Relaxed surfaces of SbScTe (P4/nmm)

Miller indices refer to the conventional cell with roughly a = 4.1 Å, c = 8.8 Å. A slab's termination, or an adsorbate's site, needn't be the most stable one. Unless it was free, the lattice is the bulk crystal's, which may come from another functional.

A (001) slab (4 Sb, 4 Sc and 4 Te atoms), relaxed in r2SCAN+rVV10:
12
Lattice="4.1514 0 0 0 4.1514 0 0 0 30.3286" pbc="T T F"
Te 3.114 3.114 7.363
Sc 1.038 1.038 8.39
Sb 3.114 1.038 10.773
Sb 1.038 3.114 10.773
Sc 3.114 3.114 13.187
Te 1.038 1.038 14.093
Te 3.114 3.114 16.235
Sc 1.038 1.038 17.142
Sb 3.114 1.038 19.556
Sb 1.038 3.114 19.556
Sc 3.114 3.114 21.938
Te 1.038 1.038 22.966

A (110) slab (20 Sb, 20 Sc and 20 Te atoms), relaxed in r2SCAN+rVV10:
60
Lattice="8.7881 0 0 0 11.7421 0 0 0 29.5776" pbc="T T F"
Sb 0.17 1.497 7.464
Sb 8.622 10.479 7.451
Te 5.515 2.956 8.907
Te 3.234 5.854 8.857
Te 5.512 8.736 8.931
Te 3.413 11.692 8.926
Sc 6.371 0.004 9.204
Sc 2.546 2.851 9.232
Sc 2.555 8.824 9.283
Sc 6.161 5.854 9.362
Sb 0.006 4.395 10.198
Sb 8.778 7.338 10.199
Sb 0.033 1.486 10.328
Sb 0.057 10.254 10.316
Sc 2.454 11.733 11.838
Te 3.352 2.921 11.948
Sc 6.381 2.918 11.894
Sc 2.396 5.863 11.851
Sc 6.401 8.82 11.866
Te 5.429 5.862 12.018
Te 3.359 8.796 11.973
Te 5.488 11.736 11.952
Sb 0.005 4.409 13.181
Sb 0.002 7.341 13.228
Sb 0.003 1.443 13.32
Sb 8.786 10.278 13.364
Sc 2.378 2.937 14.767
Te 5.472 2.939 14.797
Te 3.291 5.87 14.783
Sc 6.423 5.873 14.796
Sc 2.365 8.804 14.782
Te 5.497 8.807 14.795
Te 3.316 11.738 14.781
Sc 6.411 11.741 14.811
Sb 0.003 4.4 16.214
Sb 8.785 1.493 16.257
Sb 8.786 7.337 16.35
Sb 8.784 10.268 16.396
Te 5.436 0.015 17.63
Te 3.3 2.942 17.625
Te 5.429 5.881 17.605
Te 3.36 8.815 17.56
Sc 2.407 0.018 17.684
Sc 6.334 2.945 17.74
Sc 2.387 5.858 17.712
Sc 6.392 8.815 17.727
Sb 8.755 1.45 19.25
Sb 8.732 4.424 19.262
Sb 0.01 7.339 19.379
Sb 8.782 10.283 19.379
Sc 2.628 8.823 20.216
Sc 6.242 0.085 20.345
Sc 6.234 5.854 20.295
Sc 2.418 2.932 20.374
Te 3.276 5.942 20.646
Te 5.375 2.985 20.651
Te 5.554 8.823 20.721
Te 3.273 11.721 20.671
Sb 8.618 1.438 22.114
Sb 0.166 4.199 22.127

A (111) slab (10 Sb, 10 Sc and 10 Te atoms), relaxed in r2SCAN+rVV10:
30
Lattice="5.871 0 0 2.9355 9.2654 0 0 0 27.2873" pbc="T T F"
Te 2.936 2.546 7.671
Sc 5.871 1.718 7.977
Sb 4.429 8.245 7.987
Sb 7.313 8.245 7.987
Te 5.871 4.614 8.438
Sc 2.936 5.39 8.885
Sc 2.936 0.843 10.254
Te 5.871 1.693 10.734
Sb 4.395 7.384 10.77
Sb 7.347 7.384 10.77
Te 2.936 3.735 11.239
Sc 5.871 4.622 11.47
Sc 2.936 9.174 13.062
Te 2.936 0.813 13.275
Sb 4.418 6.475 13.644
Sb 7.324 6.475 13.644
Te 5.871 2.872 14.012
Sc 2.936 3.776 14.225
Sc 5.871 8.328 15.818
Te 2.936 9.215 16.049
Sb 4.395 5.567 16.517
Sb 7.347 5.567 16.517
Te 2.936 1.993 16.553
Sc 5.871 2.842 17.033
Sc 2.936 7.56 18.403
Te 5.871 8.337 18.849
Sc 2.936 1.968 19.311
Sb 4.429 4.706 19.3
Sb 7.313 4.706 19.3
Te 5.871 1.139 19.617

A (101) slab (8 Sb, 8 Sc and 8 Te atoms), relaxed in r2SCAN+rVV10:
24
Lattice="4.1514 0 0 0 9.7193 0 0 0 28.9553" pbc="T T F"
Sb 3.114 6.145 7.099
Te 3.114 1.433 7.499
Sc 1.038 0.168 9.036
Sc 3.114 4 9.048
Sb 1.038 6.732 8.976
Te 1.038 2.651 10.496
Te 3.114 9.479 11.23
Sb 3.114 5.743 11.547
Sc 3.114 2.638 12.669
Sc 1.038 7.883 12.728
Sb 1.038 4.894 13.427
Te 1.038 0.931 14.032
Te 3.114 7.869 14.923
Sb 3.114 3.905 15.529
Sc 3.114 0.916 16.227
Sc 1.038 6.161 16.286
Sb 1.038 3.057 17.408
Te 1.038 9.04 17.725
Te 3.114 6.148 18.459
Sc 1.038 4.799 19.907
Sc 3.114 8.631 19.919
Sb 3.114 2.067 19.979
Te 1.038 7.366 21.457
Sb 1.038 2.655 21.857
